Relaxed structures: P42/m La2Pd2O5(100) on I-42d CuBS2(101)

2 cells of La2Pd2O5(100) on 3 of CuBS2(101), with [001] along [11-1]; the film is strained by +4.3% and −1.7% in the plane and −1.0% along its normal. The learned potential PET-MAD placed the film on the substrate, for up to three pairs of terminations. DFT then relaxed up to 6 Å on each side of the interface, with the rest of the substrate held and the rest of the film rigid, and the same atoms of each slab alone.

The interface (30 B, 30 Cu, 32 La, 80 O, 32 Pd and 60 S atoms), relaxed in r2SCAN+rVV10:
264
Lattice="-2.4872 5.1469 0 -12.4358 -5.1469 0 0 0 61.44" pbc="T T F"
S -13.084 -0.059 6.66
S -8.109 -0.059 6.66
S -3.135 -0.059 6.66
Cu -9.862 -1.193 6.811
Cu -4.887 -1.193 6.811
Cu -2.4 3.954 6.811
Cu -12.195 -3.938 7.632
Cu -9.708 1.209 7.632
Cu -4.734 1.209 7.632
S -11.245 -2.009 8.181
S -6.271 -2.009 8.181
S -3.783 3.138 8.181
B -12.481 -0.499 8.427
B -7.507 -0.499 8.427
B -2.533 -0.499 8.427
S -11.454 1.075 8.998
S -6.479 1.075 8.998
S -1.505 1.075 8.998
B -9.939 -2.486 9.559
B -7.451 2.661 9.559
B -2.477 2.661 9.559
S -13.689 -1.021 9.869
S -8.715 -1.021 9.869
S -3.74 -1.021 9.869
Cu -12.448 -4.452 10.641
Cu -9.961 0.695 10.641
Cu -4.987 0.695 10.641
S -10.921 -2.882 11.185
S -8.434 2.265 11.185
S -3.46 2.265 11.185
Cu -12.436 -1.294 11.728
Cu -7.462 -1.294 11.728
Cu -4.974 3.853 11.728
S -11.192 0.421 12.503
S -6.218 0.42 12.503
S -1.244 0.42 12.503
B -9.949 -3.266 12.817
B -7.462 1.881 12.817
B -2.487 1.881 12.817
S -13.942 -1.679 13.361
S -8.968 -1.679 13.361
S -6.481 3.468 13.361
B -9.949 -0.092 13.906
B -4.974 -0.092 13.906
B -2.487 5.055 13.906
S -11.192 -3.779 14.22
S -8.705 1.368 14.22
S -3.731 1.368 14.22
Cu -12.436 -2.064 14.995
Cu -7.462 -2.064 14.995
Cu -4.974 3.083 14.995
S -10.929 -0.477 15.539
S -5.955 -0.477 15.539
S -3.468 4.67 15.539
Cu -9.949 -4.037 16.083
Cu -7.462 1.11 16.083
Cu -2.487 1.11 16.083
S -13.679 -2.323 16.858
S -8.705 -2.323 16.858
S -6.218 2.824 16.858
B -9.949 -0.863 17.172
B -4.974 -0.862 17.172
B -2.487 4.284 17.172
S -11.455 -4.422 17.716
S -8.968 0.725 17.716
S -3.994 0.725 17.716
B -12.436 -2.835 18.261
B -7.462 -2.835 18.261
B -4.974 2.312 18.261
S -11.192 -1.375 18.575
S -6.218 -1.375 18.575
S -3.731 3.772 18.575
Cu -12.436 0.339 19.349
Cu -7.462 0.339 19.349
Cu -2.487 0.339 19.349
S -8.442 -3.22 19.894
S -5.955 1.927 19.894
S -0.981 1.927 19.894
Cu -9.949 -1.633 20.438
Cu -4.974 -1.633 20.438
Cu -2.487 3.514 20.438
S -13.679 0.081 21.213
S -8.705 0.081 21.213
S -3.731 0.081 21.213
B -12.436 -3.606 21.527
B -9.949 1.541 21.527
B -4.974 1.541 21.527
S -11.455 -2.018 22.071
S -6.481 -2.018 22.071
S -3.994 3.128 22.071
B -12.451 -0.429 22.619
B -7.461 -0.42 22.605
B -2.496 -0.432 22.615
S -11.199 1.024 22.934
S -1.254 1.033 22.925
S -6.211 1.02 22.951
Cu -7.468 2.739 23.738
Cu -2.493 2.739 23.72
Cu -9.978 -2.424 23.756
S -13.434 -0.805 24.23
S -8.45 -0.801 24.215
S -3.46 -0.807 24.242
Cu -12.513 -4.434 24.802
Cu -9.995 0.736 24.816
Cu -4.972 0.763 24.852
S -11.3 -2.709 25.541
S -8.781 2.451 25.537
S -3.734 2.476 25.562
B -12.483 -1.1 25.88
B -7.496 -1.104 25.853
B -4.93 3.949 25.869
B -9.713 -3.066 26.355
B -7.213 2.073 26.404
S -1.503 0.348 26.476
S -11.451 0.396 26.521
S -6.481 0.367 26.531
S -8.827 -1.63 27.132
B -2.538 2.04 27.076
S -6.225 3.392 27.206
S -13.624 -1.639 27.275
O -2.975 1.842 28.333
O -9.501 1.332 28.636
La -12.72 -4.054 29.215
La -6.419 -1.82 29.258
O -12.893 0.526 29.814
O -11.607 -2.117 29.884
O -5.369 0.329 29.997
O -6.595 2.92 30.028
La -10.443 0.055 30.093
La -4.252 2.374 30.214
Pd -13.422 -1.323 30.517
Pd -7.152 1.075 30.666
O -2.85 4.522 30.977
O -7.8 -0.774 31.136
O -1.603 1.965 31.085
Pd -10.371 -3.121 31.169
O -8.967 1.838 31.248
Pd -4.102 -0.642 31.257
Pd -12.742 -4.187 32.35
O -11.536 0.955 32.329
O -4.091 1.049 32.427
O -5.232 3.499 32.414
Pd -6.474 -1.669 32.452
O -10.36 -1.523 32.45
Pd -12.194 -0.846 33.005
Pd -5.924 1.711 33.088
La -8.944 0.403 33.337
La -2.739 3.012 33.342
O -12.731 -2.698 33.728
O -13.995 -0.008 33.681
O -6.493 -0.129 33.782
O -7.714 2.542 33.784
La -9.996 -3.118 34.381
La -3.778 -0.545 34.381
O -10.262 1.443 35.05
O -4.044 4.016 35.05
O -8.993 -1.118 35.122
O -2.775 1.455 35.122
La -6.772 -1.698 35.791
La -0.554 0.875 35.791
O -11.544 -2.205 36.435
O -5.326 0.368 36.435
O -12.778 0.462 36.399
O -6.561 3.036 36.399
La -10.328 -0.098 36.822
La -4.111 2.475 36.822
Pd -13.329 -1.374 37.127
Pd -7.111 1.2 37.127
O -8.937 1.894 37.738
O -2.719 4.468 37.738
Pd -10.325 -3.191 37.765
O -7.759 -0.609 37.796
Pd -4.107 -0.617 37.765
O -1.541 1.965 37.796
Pd -12.669 -4.2 39.017
O -10.322 -1.565 39.044
Pd -6.451 -1.626 39.017
O -11.502 0.94 38.986
O -4.104 1.009 39.044
O -5.284 3.513 38.986
Pd -12.15 -0.87 39.65
Pd -5.932 1.703 39.65
La -8.928 0.428 39.962
La -2.71 3.001 39.962
O -13.932 -0.041 40.344
O -7.714 2.533 40.344
O -12.702 -2.705 40.381
O -6.484 -0.131 40.381
La -9.996 -3.118 40.993
La -3.778 -0.545 40.993
O -8.993 -1.118 41.734
O -10.262 1.443 41.662
O -2.775 1.455 41.734
O -4.044 4.016 41.662
La -6.772 -1.698 42.403
La -0.554 0.875 42.403
O -11.544 -2.205 43.047
O -5.326 0.368 43.047
O -12.778 0.462 43.011
O -6.561 3.036 43.011
La -10.328 -0.098 43.434
La -4.111 2.475 43.434
Pd -13.329 -1.374 43.74
Pd -7.111 1.2 43.74
Pd -10.325 -3.191 44.378
O -7.759 -0.609 44.408
Pd -4.107 -0.617 44.378
O -8.937 1.894 44.35
O -1.541 1.965 44.408
O -2.719 4.468 44.35
Pd -12.669 -4.2 45.63
Pd -6.451 -1.626 45.63
O -11.502 0.94 45.598
O -5.284 3.513 45.598
O -10.322 -1.565 45.657
O -4.104 1.009 45.657
Pd -12.15 -0.87 46.262
Pd -5.932 1.703 46.262
La -8.928 0.428 46.575
La -2.71 3.001 46.575
O -12.702 -2.705 46.993
O -6.484 -0.131 46.993
O -13.932 -0.041 46.957
O -7.714 2.533 46.957
La -9.996 -3.118 47.606
La -3.778 -0.545 47.606
O -8.993 -1.118 48.347
O -10.262 1.443 48.274
O -2.775 1.455 48.347
O -4.044 4.016 48.274
La -6.772 -1.698 49.016
La -0.554 0.875 49.016
O -11.528 -2.228 49.629
O -5.31 0.345 49.629
O -12.771 0.429 49.618
O -6.553 3.002 49.618
La -10.315 -0.085 50.052
La -4.097 2.488 50.052
Pd -13.31 -1.414 50.34
Pd -7.093 1.159 50.34
Pd -10.295 -3.186 50.945
Pd -4.077 -0.612 50.945
O -8.904 1.85 50.961
O -2.686 4.424 50.961
O -7.717 -0.649 51.065
O -1.499 1.924 51.065
Pd -12.602 -4.277 52.241
Pd -6.384 -1.704 52.241
O -10.296 -1.541 52.171
O -11.487 1.01 52.241
O -4.078 1.033 52.171
O -5.269 3.583 52.241
Pd -12.111 -0.834 52.799
Pd -5.893 1.739 52.799
La -8.74 0.221 53.273
La -2.522 2.794 53.273
O -12.571 -2.689 53.526
O -13.873 -0.131 53.526
O -6.353 -0.116 53.526
O -7.655 2.443 53.526
La -10.24 -3.025 54.075
La -4.022 -0.452 54.075
O -9.267 -1.251 54.802
O -3.049 1.323 54.802

The strained slab of P42/m La2Pd2O5(100) alone (32 La, 80 O and 32 Pd atoms), relaxed in r2SCAN+rVV10:
144
Lattice="-2.4872 5.1469 0 -12.4358 -5.1469 0 0 0 40.32" pbc="T T F"
O -10.001 1.573 7.068
O -3.783 4.146 7.068
La -12.73 -4.362 7.761
La -6.51 -1.789 7.762
O -11.59 -2.121 8.316
O -12.898 0.442 8.319
O -5.37 0.452 8.316
O -6.678 3.014 8.32
La -10.522 0.1 8.605
La -4.302 2.672 8.605
Pd -13.363 -1.42 9.037
Pd -7.143 1.153 9.037
Pd -10.388 -3.127 9.622
O -7.772 -0.694 9.584
Pd -4.168 -0.554 9.623
O -1.556 1.881 9.584
O -8.961 1.864 9.671
O -2.744 4.439 9.671
O -11.535 0.962 10.8
O -5.315 3.535 10.8
Pd -12.688 -4.209 10.898
Pd -6.469 -1.637 10.899
O -10.35 -1.521 10.896
O -4.131 1.052 10.897
Pd -12.174 -0.844 11.502
Pd -5.955 1.728 11.503
La -8.942 0.404 11.798
La -2.725 2.978 11.799
O -12.711 -2.684 12.233
O -6.492 -0.111 12.233
O -13.955 -0.023 12.222
O -7.736 2.549 12.223
La -9.993 -3.124 12.841
La -3.775 -0.551 12.841
O -10.259 1.437 13.509
O -4.041 4.01 13.509
O -8.99 -1.124 13.581
O -2.772 1.449 13.581
La -6.769 -1.704 14.251
La -0.551 0.87 14.251
O -11.541 -2.211 14.894
O -5.323 0.362 14.894
O -12.775 0.456 14.858
O -6.557 3.03 14.858
La -10.325 -0.104 15.282
La -4.107 2.47 15.282
Pd -13.326 -1.38 15.587
Pd -7.108 1.194 15.587
Pd -10.322 -3.196 16.225
Pd -4.104 -0.623 16.225
O -8.934 1.889 16.198
O -2.716 4.462 16.198
O -7.756 -0.615 16.256
O -1.538 1.959 16.256
O -11.499 0.934 17.445
O -5.281 3.507 17.445
Pd -12.666 -4.206 17.477
O -10.319 -1.57 17.504
Pd -6.448 -1.632 17.477
O -4.101 1.003 17.504
Pd -12.147 -0.876 18.109
Pd -5.929 1.698 18.109
La -8.925 0.422 18.422
La -2.707 2.996 18.422
O -12.698 -2.711 18.84
O -6.48 -0.137 18.84
O -13.929 -0.047 18.804
O -7.711 2.527 18.804
La -9.993 -3.124 19.453
La -3.775 -0.551 19.453
O -10.259 1.437 20.122
O -4.041 4.01 20.122
O -8.99 -1.124 20.194
O -2.772 1.449 20.194
La -6.769 -1.704 20.863
La -0.551 0.87 20.863
O -11.541 -2.211 21.507
O -5.323 0.362 21.507
O -12.775 0.456 21.471
O -6.557 3.03 21.471
La -10.325 -0.104 21.894
La -4.107 2.47 21.894
Pd -13.326 -1.38 22.199
Pd -7.108 1.194 22.199
Pd -10.322 -3.196 22.837
Pd -4.104 -0.623 22.837
O -8.934 1.889 22.81
O -2.716 4.462 22.81
O -7.756 -0.615 22.868
O -1.538 1.959 22.868
Pd -12.666 -4.206 24.089
O -10.319 -1.57 24.116
Pd -6.448 -1.632 24.089
O -11.499 0.934 24.058
O -4.101 1.003 24.116
O -5.281 3.507 24.058
Pd -12.147 -0.876 24.722
Pd -5.929 1.698 24.722
La -8.925 0.422 25.034
La -2.707 2.996 25.034
O -13.929 -0.047 25.416
O -7.711 2.527 25.416
O -12.698 -2.711 25.453
O -6.48 -0.137 25.453
La -9.993 -3.124 26.065
La -3.775 -0.551 26.065
O -10.259 1.437 26.734
O -4.041 4.01 26.734
O -8.99 -1.124 26.806
O -2.772 1.449 26.806
La -6.769 -1.704 27.475
La -0.551 0.87 27.475
O -11.525 -2.234 28.089
O -5.307 0.339 28.089
O -12.768 0.423 28.078
O -6.55 2.997 28.078
La -10.312 -0.091 28.511
La -4.094 2.482 28.511
Pd -13.307 -1.42 28.8
Pd -7.089 1.153 28.8
Pd -10.292 -3.191 29.404
Pd -4.074 -0.618 29.404
O -8.901 1.845 29.421
O -2.683 4.418 29.421
O -7.714 -0.655 29.525
O -1.496 1.919 29.525
O -10.292 -1.546 30.631
O -4.074 1.027 30.631
Pd -12.599 -4.283 30.7
Pd -6.381 -1.709 30.7
O -11.484 1.004 30.701
O -5.266 3.578 30.701
Pd -12.108 -0.84 31.259
Pd -5.89 1.733 31.259
La -8.737 0.215 31.732
La -2.519 2.788 31.732
O -12.568 -2.695 31.985
O -13.869 -0.137 31.986
O -6.35 -0.122 31.985
O -7.651 2.437 31.986
La -10.237 -3.031 32.534
La -4.019 -0.458 32.534
O -9.264 -1.256 33.262
O -3.046 1.317 33.262

The interface (30 B, 30 Cu, 32 La, 80 O, 32 Pd and 60 S atoms), relaxed in r2SCAN+rVV10:
264
Lattice="-2.4872 5.1469 0 -12.4358 -5.1469 0 0 0 61.44" pbc="T T F"
S -11.225 -2 6.667
S -6.25 -2 6.667
S -3.763 3.147 6.667
S -11.457 1.064 7.296
S -6.483 1.064 7.296
S -1.509 1.064 7.296
B -12.168 -0.644 7.484
B -7.193 -0.644 7.484
B -2.219 -0.644 7.484
B -9.972 -2.586 7.972
B -7.485 2.561 7.972
B -2.511 2.561 7.972
S -13.757 -0.995 8.314
S -8.783 -0.995 8.314
S -3.808 -0.995 8.314
Cu -12.499 -4.419 9.042
Cu -10.011 0.728 9.042
Cu -5.037 0.728 9.042
S -10.921 -2.906 9.629
S -8.433 2.241 9.629
S -3.459 2.241 9.629
Cu -12.429 -1.292 10.123
Cu -7.454 -1.292 10.123
Cu -4.967 3.855 10.123
S -11.195 0.425 10.937
S -6.221 0.425 10.937
S -1.247 0.425 10.937
B -9.952 -3.274 11.255
B -7.465 1.873 11.255
B -2.49 1.873 11.255
S -13.942 -1.679 11.791
S -8.968 -1.679 11.791
S -6.481 3.468 11.791
B -9.949 -0.092 12.335
B -4.974 -0.092 12.335
B -2.487 5.055 12.335
S -11.192 -3.779 12.649
S -8.705 1.368 12.649
S -3.731 1.368 12.649
Cu -12.436 -2.064 13.424
Cu -7.462 -2.064 13.424
Cu -4.974 3.083 13.424
S -10.929 -0.477 13.968
S -5.955 -0.477 13.968
S -3.468 4.67 13.968
Cu -9.949 -4.037 14.513
Cu -7.462 1.11 14.513
Cu -2.487 1.11 14.513
S -13.679 -2.323 15.287
S -8.705 -2.323 15.287
S -6.218 2.824 15.287
B -9.949 -0.863 15.601
B -4.974 -0.862 15.601
B -2.487 4.284 15.601
S -11.455 -4.422 16.146
S -8.968 0.725 16.146
S -3.994 0.725 16.146
B -12.436 -2.835 16.69
B -7.462 -2.835 16.69
B -4.974 2.312 16.69
S -11.192 -1.375 17.004
S -6.218 -1.375 17.004
S -3.731 3.772 17.004
Cu -12.436 0.339 17.779
Cu -7.462 0.339 17.779
Cu -2.487 0.339 17.779
S -8.442 -3.22 18.323
S -5.955 1.927 18.323
S -0.981 1.927 18.323
Cu -9.949 -1.633 18.868
Cu -4.974 -1.633 18.868
Cu -2.487 3.514 18.868
S -13.679 0.081 19.642
S -8.705 0.081 19.642
S -3.731 0.081 19.642
B -12.436 -3.606 19.956
B -9.949 1.541 19.956
B -4.974 1.541 19.956
S -11.455 -2.018 20.501
S -6.481 -2.018 20.501
S -3.994 3.128 20.501
B -12.436 -0.431 21.045
B -7.462 -0.431 21.045
B -2.487 -0.431 21.045
S -11.192 1.029 21.359
S -6.218 1.029 21.359
S -1.244 1.029 21.359
Cu -9.949 -2.404 22.134
Cu -7.462 2.743 22.134
Cu -2.487 2.743 22.134
S -13.412 -0.817 22.655
S -8.463 -0.794 22.697
S -3.471 -0.82 22.676
Cu -12.444 -4.414 23.205
Cu -5.046 0.724 23.283
Cu -10.03 0.751 23.296
S -11.204 -2.683 23.937
S -3.737 2.436 23.943
S -8.75 2.499 23.955
B -12.446 -1.247 24.28
B -7.485 -1.21 24.335
B -4.943 3.902 24.278
S -1.48 0.332 24.831
S -11.523 0.342 24.978
S -6.558 0.383 24.953
B -10.092 -3.133 25.441
B -2.491 1.936 25.352
B -7.59 2.036 25.404
S -13.682 -1.745 25.653
S -8.756 -1.714 25.737
S -6.217 3.413 25.686
Cu -4.712 0.197 26.13
Cu -12.208 -4.971 26.223
Cu -9.758 0.212 26.355
Cu -11.723 -1.136 26.914
S -10.926 -3.366 27.109
S -3.145 1.566 27.056
S -8.409 1.793 27.103
Cu -5.13 2.43 27.238
Cu -7.916 -2.497 27.677
O -12.237 -0.784 28.693
O -5.733 1.775 28.895
La -13.482 -2.581 29.21
La -7.112 0.112 29.277
O -8.254 -2.179 29.633
O -9.497 0.429 29.806
O -2.074 0.458 29.986
O -3.286 3.054 29.982
La -11.922 0.809 30.144
La -5.663 3.485 30.308
Pd -9.005 2.27 30.526
Pd -2.771 4.894 30.636
O -12.094 -3.541 31.11
Pd -9.494 -1.148 31.067
O -5.891 -1.035 31.127
O -13.397 -0.974 31.201
O -7.229 1.58 31.23
Pd -3.307 1.474 31.251
O -10.794 -0.101 32.296
O -9.514 -2.752 32.381
Pd -13.396 -2.608 32.428
Pd -7.213 -0.083 32.43
O -4.666 2.523 32.403
O -3.338 -0.162 32.497
Pd -10.191 1.709 33.012
Pd -3.988 4.317 33.092
La -13.435 0.477 33.338
La -7.241 3.027 33.373
O -7.193 -1.601 33.771
O -8.425 0.877 33.759
O -0.935 1.013 33.778
O -2.194 3.486 33.769
La -9.894 -1.146 34.388
La -3.676 1.428 34.388
O -10.897 -3.146 35.128
O -12.115 -0.56 35.056
O -4.679 -0.572 35.128
O -5.897 2.014 35.056
La -13.118 -2.566 35.798
La -6.9 0.007 35.798
O -8.346 -2.059 36.441
O -9.599 0.421 36.406
O -2.128 0.515 36.441
O -3.381 2.994 36.406
La -12.049 0.981 36.829
La -5.831 3.554 36.829
Pd -9.048 2.257 37.134
Pd -2.83 4.83 37.134
O -13.441 -1.011 37.745
O -7.223 1.562 37.745
O -12.131 -3.655 37.803
Pd -9.565 -1.073 37.772
O -5.913 -1.082 37.803
Pd -3.347 1.5 37.772
Pd -13.439 -2.638 39.024
O -10.875 -0.057 38.993
Pd -7.221 -0.064 39.024
O -4.657 2.517 38.993
O -9.568 -2.699 39.051
O -3.35 -0.126 39.051
Pd -10.227 1.753 39.657
Pd -4.01 4.327 39.657
La -13.449 0.455 39.969
La -7.231 3.028 39.969
O -7.189 -1.559 40.388
O -8.445 0.924 40.351
O -0.971 1.014 40.388
O -2.228 3.497 40.351
La -9.894 -1.146 41
La -3.676 1.428 41
O -10.897 -3.146 41.741
O -12.115 -0.56 41.669
O -4.679 -0.572 41.741
O -5.897 2.014 41.669
La -13.118 -2.566 42.41
La -6.9 0.007 42.41
O -9.599 0.421 43.018
O -3.381 2.994 43.018
O -8.346 -2.059 43.054
O -2.128 0.515 43.054
La -12.049 0.981 43.441
La -5.831 3.554 43.441
Pd -9.048 2.257 43.747
Pd -2.83 4.83 43.747
O -12.131 -3.655 44.415
Pd -9.565 -1.073 44.385
O -5.913 -1.082 44.415
O -13.441 -1.011 44.357
Pd -3.347 1.5 44.385
O -7.223 1.562 44.357
Pd -13.439 -2.638 45.636
O -10.875 -0.057 45.605
Pd -7.221 -0.064 45.636
O -4.657 2.517 45.605
O -9.568 -2.699 45.663
O -3.35 -0.126 45.663
Pd -10.227 1.753 46.269
Pd -4.01 4.327 46.269
La -13.449 0.455 46.581
La -7.231 3.028 46.581
O -7.189 -1.559 47
O -8.445 0.924 46.964
O -0.971 1.014 47
O -2.228 3.497 46.964
La -9.894 -1.146 47.613
La -3.676 1.428 47.613
O -12.115 -0.56 48.281
O -5.897 2.014 48.281
O -10.897 -3.146 48.353
O -4.679 -0.572 48.353
La -13.118 -2.566 49.023
La -6.9 0.007 49.023
O -8.362 -2.036 49.636
O -9.606 0.454 49.625
O -2.144 0.538 49.636
O -3.388 3.028 49.625
La -12.062 0.968 50.059
La -5.844 3.542 50.059
Pd -9.067 2.297 50.347
Pd -2.849 4.871 50.347
Pd -9.595 -1.078 50.952
O -13.473 -0.968 50.968
Pd -3.377 1.495 50.952
O -7.255 1.606 50.968
O -12.173 -3.615 51.072
O -5.955 -1.041 51.072
O -9.595 -2.724 52.178
Pd -13.506 -2.561 52.248
O -3.377 -0.15 52.178
O -10.891 -0.127 52.248
Pd -7.288 0.013 52.248
O -4.673 2.446 52.248
Pd -10.266 1.717 52.806
Pd -4.048 4.291 52.806
La -11.15 -4.485 53.279
La -4.932 -1.911 53.279
O -7.319 -1.575 53.533
O -8.505 1.014 53.533
O -1.101 0.999 53.533
O -2.287 3.587 53.533
La -9.65 -1.239 54.082
La -3.432 1.335 54.082
O -10.623 -3.013 54.809
O -4.405 -0.44 54.809
